Relaxed structures: P63/m Ca5P3O12F(11-20) on Fd-3m Ge(111)

1 cell of Ca5P3O12F(11-20) on 8 of Ge(111), with [0001] along [1-21]; the film is strained by +1.0% and −0.9% in the plane and +0.0% along its normal. The learned potential PET-MAD placed the film on the substrate, for up to three pairs of terminations. DFT then relaxed up to 6 Å on each side of the interface, with the rest of the substrate held and the rest of the film rigid, and the same atoms of each slab alone.

The interface (40 Ca, 8 F, 112 Ge, 8 H, 96 O and 24 P atoms), relaxed in r2SCAN+rVV10:
288
Lattice="0 6.9296 0 -16.0032 0 0 0 0 56" pbc="T T F"
H -13.992 1.156 6.674
H -9.992 1.156 6.674
H -5.991 1.156 6.674
H -1.99 1.156 6.674
H -15.993 4.621 6.674
H -11.992 4.621 6.674
H -7.991 4.621 6.674
H -3.99 4.621 6.674
Ge -13.994 1.157 8.216
Ge -9.993 1.157 8.216
Ge -5.992 1.157 8.216
Ge -1.992 1.157 8.216
Ge -15.995 4.622 8.216
Ge -11.994 4.622 8.216
Ge -7.993 4.622 8.216
Ge -3.992 4.622 8.216
Ge -15.995 2.312 8.995
Ge -11.994 2.312 8.995
Ge -7.994 2.312 8.995
Ge -3.993 2.312 8.995
Ge -13.995 5.776 8.995
Ge -9.994 5.776 8.995
Ge -5.993 5.776 8.995
Ge -1.992 5.776 8.995
Ge -15.996 2.311 11.44
Ge -11.995 2.311 11.44
Ge -7.994 2.311 11.44
Ge -3.993 2.311 11.44
Ge -13.995 5.775 11.44
Ge -9.995 5.775 11.44
Ge -5.994 5.775 11.44
Ge -1.993 5.775 11.44
Ge -15.996 0.001 12.262
Ge -11.995 0.001 12.262
Ge -7.995 0.001 12.262
Ge -3.994 0.001 12.262
Ge -13.996 3.465 12.262
Ge -9.995 3.465 12.262
Ge -5.994 3.465 12.262
Ge -1.994 3.465 12.262
Ge -12.002 0 14.711
Ge -8.002 0 14.711
Ge -4.001 0 14.711
Ge 0 0 14.711
Ge -14.003 3.465 14.711
Ge -10.002 3.465 14.711
Ge -6.001 3.465 14.711
Ge -2 3.465 14.711
Ge -14.003 1.155 15.528
Ge -10.002 1.155 15.528
Ge -6.001 1.155 15.528
Ge -2 1.155 15.528
Ge -12.002 4.62 15.528
Ge -8.002 4.62 15.528
Ge -4.001 4.62 15.528
Ge 0 4.62 15.528
Ge -14.003 1.155 17.978
Ge -10.002 1.155 17.978
Ge -6.001 1.155 17.978
Ge -2 1.155 17.978
Ge -12.002 4.62 17.978
Ge -8.002 4.62 17.978
Ge -4.001 4.62 17.978
Ge 0 4.62 17.978
Ge -12.002 2.31 18.794
Ge -8.002 2.31 18.794
Ge -4.001 2.31 18.794
Ge 0 2.31 18.794
Ge -14.003 5.775 18.794
Ge -10.002 5.775 18.794
Ge -6.001 5.775 18.794
Ge -2 5.775 18.794
Ge -12.002 2.31 21.244
Ge -8.002 2.31 21.244
Ge -4.001 2.31 21.244
Ge 0 2.31 21.244
Ge -14.003 5.775 21.244
Ge -10.002 5.775 21.244
Ge -6.001 5.775 21.244
Ge -2 5.775 21.244
Ge -12.002 0 22.061
Ge -8.002 0 22.061
Ge -4.001 0 22.061
Ge 0 0 22.061
Ge -14.003 3.465 22.061
Ge -10.002 3.465 22.061
Ge -6.001 3.465 22.061
Ge -2 3.465 22.061
Ge -11.983 0.011 24.497
Ge -8.009 0.004 24.508
Ge -3.999 0.011 24.525
Ge -14.011 3.483 24.535
Ge -10.027 3.46 24.505
Ge -5.979 3.463 24.524
Ge -1.989 3.472 24.528
Ge -15.988 6.915 24.494
Ge -13.991 1.144 25.269
Ge -6.014 1.145 25.332
Ge -1.967 1.139 25.307
Ge -9.996 1.154 25.349
Ge -8.021 4.598 25.268
Ge -11.995 4.648 25.351
Ge -3.972 4.634 25.372
Ge -0.016 4.63 25.396
Ge -13.884 1.011 27.687
Ge -8.091 4.455 27.725
Ge -6.008 1.233 27.776
Ge -1.991 1.185 27.771
Ge -10.004 1.29 27.841
Ge -12.2 4.608 27.846
Ge -4.019 4.51 27.853
Ge -15.893 4.739 27.901
Ge -10.101 5.803 28.096
Ge -15.848 2.313 28.297
Ge -6.123 5.765 28.346
Ge -12.097 2.298 28.728
Ge -1.999 5.812 28.656
Ge -3.959 2.153 28.766
Ge -7.952 2.234 28.93
Ge -14.006 5.845 29.034
O -6.183 5.55 30.222
F -15.56 2.197 30.254
Ca -10.096 3.707 30.645
O -1.87 6.302 30.679
Ca -4.754 3.79 30.923
O -8.591 5.348 31.09
O -11.423 5.385 31.14
O -2.374 3.918 31.231
Ca -1.496 1.81 31.417
P -7.14 5.459 31.47
Ca -13.427 1.928 31.597
O -11.184 1.974 31.798
P -2.481 5.343 31.799
O -4.915 1.911 32.121
O -3.952 5.636 32.054
O -6.628 4.182 32.208
O -13.352 4.189 32.289
P -12.392 5.415 32.291
O -6.865 6.609 32.425
O -13.282 6.682 32.355
Ca -15.328 5.445 32.628
Ca -7.297 1.913 32.733
O -15.934 0.798 32.901
O -9.377 3.223 32.902
P -10.298 1.968 33.042
O -9.341 0.782 33.13
O -0.098 3.25 33.139
O -1.695 5.528 33.108
O -2.667 1.756 33.353
P -4.209 1.898 33.464
O -11.632 5.385 33.656
Ca -9.288 5.486 33.748
P -15.584 1.978 33.836
Ca -5.377 5.468 33.957
O -14.064 2.004 34.066
O -4.464 3.233 34.211
O -4.705 0.732 34.332
O -11.164 2.017 34.316
O -14.376 5.442 34.715
Ca -2.021 3.657 34.912
Ca -12.641 0.231 34.967
Ca -2.036 0.182 35.028
F -7.327 2.052 34.979
Ca -12.66 3.704 35.008
F -7.369 5.386 35.02
O -0.33 1.848 35.182
O -3.474 5.41 35.748
O -10.069 4.178 35.771
O -10.079 6.664 35.777
O -0.633 5.393 35.864
Ca -9.339 1.947 36.072
P -15.108 5.416 36.074
Ca -5.423 1.949 36.194
O -3.093 1.957 36.338
O -12.072 5.427 36.593
P -10.529 5.415 36.558
O -12.753 1.953 36.656
O -14.65 4.17 36.852
O -14.671 6.658 36.867
O -5.31 4.171 36.978
P -4.407 5.415 36.979
O -5.314 6.66 36.974
Ca -7.421 5.412 37.274
Ca -15.273 1.953 37.358
O -1.376 0.708 37.658
P -2.284 1.952 37.653
O -1.382 3.196 37.653
O -8.02 0.706 37.77
O -8.042 3.195 37.779
O -10.621 1.941 38.038
O -9.94 5.412 37.976
P -12.163 1.951 38.074
O -3.597 5.408 38.293
Ca -1.266 5.418 38.44
P -7.584 1.95 38.559
Ca -13.349 5.417 38.56
O -6.06 1.938 38.757
O -12.634 3.195 38.85
O -12.611 0.706 38.858
O -3.216 1.96 38.873
O -6.367 5.414 39.381
Ca -10.022 0.218 39.645
Ca -4.667 0.22 39.647
F -15.348 1.95 39.642
Ca -10.009 3.685 39.647
Ca -4.684 3.682 39.649
F -15.344 5.413 39.65
O -8.325 1.954 39.913
O -2.056 4.171 40.444
O -11.476 5.406 40.42
O -2.079 6.66 40.434
O -8.631 5.428 40.539
Ca -1.338 1.947 40.733
P -7.106 5.416 40.735
Ca -13.425 1.949 40.855
O -11.095 1.957 40.999
P -2.527 5.415 41.219
O -4.752 1.953 41.317
O -4.07 5.427 41.254
O -6.648 4.17 41.513
O -6.67 6.658 41.528
O -13.311 4.171 41.639
P -12.408 5.415 41.64
O -13.315 6.66 41.635
Ca -15.423 5.412 41.935
Ca -7.272 1.953 42.019
O -9.378 0.708 42.319
P -10.286 1.952 42.314
O -9.383 3.196 42.314
O -0.018 0.706 42.431
O -0.04 3.195 42.44
O -1.939 5.412 42.637
O -2.619 1.941 42.7
P -4.162 1.951 42.735
O -11.599 5.408 42.954
Ca -9.267 5.418 43.101
P -15.586 1.95 43.22
Ca -5.347 5.417 43.221
O -14.062 1.938 43.418
O -4.621 0.72 43.539
O -11.204 1.978 43.546
O -4.591 3.206 43.524
O -14.341 5.453 43.958
Ca -12.606 0.187 44.319
Ca -2.022 0.236 44.335
F -7.335 1.987 44.298
Ca -12.726 3.627 44.302
Ca -2.049 3.667 44.29
F -7.319 5.549 44.264
O -0.33 1.948 44.571
O -9.789 4.303 45.131
O -0.613 5.383 45.109
O -3.445 5.438 45.158
O -10.214 6.738 45.151
P -15.087 5.393 45.296
Ca -9.334 2.022 45.448
Ca -5.456 2.018 45.593
O -3.076 1.985 45.793
O -12.86 1.796 45.949
O -12.022 5.202 45.908
P -10.496 5.425 45.926
O -14.641 4.108 46.008
O -14.656 6.585 46.156
O -5.362 4.241 46.262
P -4.381 5.402 46.384
Ca -7.548 5.301 46.457
O -5.272 6.679 46.46
Ca -15.195 1.933 46.593
O -1.273 0.662 46.887
O -7.891 3.115 47.047
O -8.054 0.654 47.108
P -2.174 1.912 47.065
O -1.249 3.144 47.054
O -10.786 2.208 47.289
O -9.922 5.486 47.344
P -12.286 1.875 47.397
Ca -1.194 5.374 47.505
O -3.546 5.419 47.693
Ca -13.43 5.242 47.792
P -7.573 1.908 47.951
O -12.357 0.484 48.106
O -6.05 1.854 48.124
O -13.127 2.918 48.134
O -2.973 1.799 48.351
Ca -10.006 0.488 48.51
Ca -4.562 0.391 48.582
F -15.43 5.407 48.741
O -8.326 1.827 49.27

The strained slab of P63/m Ca5P3O12F(11-20) alone (40 Ca, 8 F, 96 O and 24 P atoms), relaxed in r2SCAN+rVV10:
168
Lattice="0 6.9296 0 -16.0032 0 0 0 0 33.6" pbc="T T F"
O -6.352 5.308 7.181
F -15.263 1.937 7.735
Ca -10.102 3.851 7.838
Ca -4.673 3.961 7.923
O -11.672 5.27 8.121
O -8.626 5.317 8.335
O -1.538 6.387 8.315
O -2.324 3.962 8.35
P -7.104 5.382 8.5
Ca -1.259 1.789 8.663
O -11.125 1.965 8.745
Ca -13.477 1.923 8.946
P -2.395 5.356 9.05
O -4.747 2.04 9.097
O -3.895 5.694 9.138
O -6.607 4.134 9.34
P -12.503 5.388 9.384
O -13.431 6.619 9.373
O -6.784 6.593 9.396
O -13.414 4.144 9.549
Ca -15.492 5.417 9.837
Ca -7.13 1.844 9.994
O -9.407 3.23 9.979
P -10.297 1.953 10.057
O -9.315 0.793 10.191
O -0.038 3.142 10.297
O -0.044 0.662 10.43
O -2.663 1.729 10.548
P -4.185 1.975 10.518
O -1.833 5.283 10.502
O -11.626 5.469 10.672
Ca -9.239 5.495 10.856
Ca -5.341 5.503 10.996
P -15.602 1.945 11.146
O -4.918 0.865 11.307
O -14.072 1.938 11.331
O -11.244 1.989 11.275
O -4.45 3.293 11.288
O -14.361 5.443 11.871
Ca -12.665 3.717 12.124
Ca -2.076 3.665 12.13
F -7.346 5.471 12.145
Ca -12.636 0.222 12.159
Ca -1.947 0.174 12.162
F -7.362 2.115 12.182
O -0.341 1.997 12.486
O -10.08 4.187 12.905
O -3.478 5.456 12.899
O -10.081 6.675 12.918
O -0.62 5.402 13.043
Ca -9.332 1.958 13.225
P -15.101 5.426 13.227
Ca -5.416 1.96 13.347
O -3.086 1.967 13.491
O -12.064 5.438 13.745
P -10.521 5.425 13.71
O -12.746 1.964 13.809
O -14.643 4.18 14.005
O -14.664 6.669 14.02
O -5.302 4.182 14.131
P -4.399 5.425 14.132
O -5.306 6.67 14.127
Ca -7.414 5.423 14.427
Ca -15.266 1.963 14.511
O -1.369 0.718 14.811
P -2.276 1.962 14.806
O -1.374 3.206 14.806
O -8.012 0.716 14.923
O -8.034 3.206 14.932
O -9.933 5.422 15.129
P -12.156 1.961 15.227
O -10.613 1.951 15.191
O -3.59 5.419 15.446
Ca -1.258 5.428 15.592
P -7.577 1.961 15.712
Ca -13.341 5.427 15.713
O -6.052 1.948 15.909
O -12.603 0.716 16.011
O -3.208 1.971 16.026
O -12.627 3.205 16.003
O -6.36 5.424 16.534
Ca -10.015 0.228 16.798
Ca -4.66 0.231 16.8
F -15.341 1.96 16.795
Ca -10.001 3.696 16.8
Ca -4.676 3.693 16.802
F -15.336 5.423 16.803
O -8.317 1.965 17.066
O -2.049 4.181 17.597
O -11.468 5.417 17.573
O -2.072 6.67 17.587
O -8.623 5.438 17.692
Ca -1.33 1.958 17.886
P -7.099 5.426 17.888
Ca -13.417 1.96 18.008
O -11.087 1.967 18.152
O -4.062 5.438 18.407
P -2.52 5.425 18.372
O -4.744 1.964 18.47
O -6.641 4.18 18.666
O -6.662 6.669 18.681
O -13.304 4.182 18.792
P -12.401 5.425 18.793
O -13.308 6.67 18.788
Ca -15.415 5.423 19.088
Ca -7.264 1.963 19.172
O -9.37 0.718 19.472
P -10.278 1.962 19.467
O -9.376 3.206 19.467
O -0.011 0.716 19.584
O -0.033 3.206 19.593
O -1.931 5.422 19.79
P -4.154 1.961 19.888
O -2.611 1.951 19.852
O -11.591 5.419 20.107
Ca -9.26 5.428 20.253
P -15.578 1.961 20.373
Ca -5.34 5.427 20.374
O -14.054 1.948 20.571
O -4.614 0.73 20.692
O -11.197 1.988 20.699
O -4.584 3.216 20.677
O -14.333 5.464 21.111
Ca -2.041 3.677 21.443
F -7.311 5.559 21.416
Ca -12.599 0.197 21.471
Ca -2.015 0.247 21.488
F -7.327 1.997 21.451
Ca -12.719 3.638 21.455
O -0.322 1.959 21.724
O -9.782 4.313 22.284
O -3.437 5.448 22.311
O -0.606 5.393 22.262
O -10.207 6.749 22.303
P -15.08 5.403 22.449
Ca -9.326 2.033 22.601
Ca -5.449 2.028 22.746
O -3.069 1.995 22.946
O -12.852 1.806 23.102
O -12.014 5.212 23.061
P -10.488 5.436 23.079
O -14.633 4.119 23.161
O -14.648 6.596 23.309
O -5.355 4.252 23.414
P -4.374 5.412 23.537
Ca -7.541 5.311 23.61
O -5.264 6.689 23.613
Ca -15.187 1.943 23.746
O -1.266 0.673 24.04
P -2.166 1.922 24.218
O -7.883 3.125 24.2
O -1.242 3.154 24.207
O -8.046 0.664 24.261
O -10.778 2.218 24.442
P -12.278 1.885 24.549
O -9.914 5.497 24.497
Ca -1.187 5.384 24.658
O -3.538 5.429 24.846
Ca -13.423 5.253 24.945
P -7.566 1.918 25.104
O -12.35 0.494 25.258
O -6.042 1.865 25.277
O -13.12 2.929 25.287
O -2.965 1.809 25.504
Ca -4.554 0.402 25.735
Ca -9.998 0.498 25.663
F -15.422 5.417 25.894
O -8.318 1.837 26.423
